Crystal record: SrCd3Au4 (P3m1)

SrCd3Au4 was derived from SrCa3Cu4 (P3m1; itself a constructed crystal) by replacing Cu by Au, then replacing Ca by Cd.

Structure relaxed by r2SCAN in our DFT code. Relaxed separately: PBEsol (our DFT code) and the machine-learned potential PET-OMAD-S.

Computing times, on virtual CPUs of a shared AMD EPYC server
Method | k-points | One run
r2SCAN (our DFT code) | 10×10×4 | 2.1 min on 1 CPU
PBEsol (our DFT code) | 10×10×4 | 79 s on 1 CPU
LAK (VASP) | 10×10×4 | not given
MS-PBEl (VASP) | 10×10×4 | not given
HISS (our DFT code) | 8×8×3 | 66 s on 8 CPUs
PET-OMAD-S | n/a | under 1 s on 1 CPU
One run is the wall time to compute the 8-atom cell from scratch, at fixed geometry with those k-points, plus any analysis of its bands, orbitals and charges, which differs between methods.

An atom moved by 0.8 Å as the cell relaxed, so its bonds may not be those that it was built with. The cell's proportions changed by 28% as it relaxed. r2SCAN: This metal's shear constants change too much with the k-mesh or smearing to give. The density of states is a broadened average over interpolated bands, and can be 20% or more from the value at the Fermi level itself.

The crystal is trigonal (P3m1). Its primitive cell in extended XYZ format, in Å:
8
Lattice="4.0505 2.3385 0 -4.0505 2.3385 0 0 0 9.7483" pbc="T T T"
Cd 0 0 2.851
Cd -1.35 2.339 4.337
Cd -1.35 2.339 7.186
Au 0 0 5.648
Au -1.35 2.339 1.488
Au 1.35 2.339 1.572
Au 1.35 2.339 6.945
Sr 0 0 9.229

At 0 K, PET-OMAD-S finds no imaginary vibration in a supercell of 32 atoms.

Property | Method and value
Formation energy (eV/atom) | r2SCAN gives −0.334, PBEsol gives −0.273, PET-OMAD-S gives −0.276
Volume per atom (Å³) | r2SCAN gives 23.08, PBEsol gives 21.92, PET-OMAD-S gives 22.16
Bulk modulus (GPa) | PET-OMAD-S gives 60
Density of states at E_F (states/eV per atom) | r2SCAN gives 0.37, PBEsol gives 0.37
Highest phonon at Γ (cm⁻¹) | PBEsol gives 153, PET-OMAD-S gives 157

It has no band gap in r2SCAN. It has none in HISS either.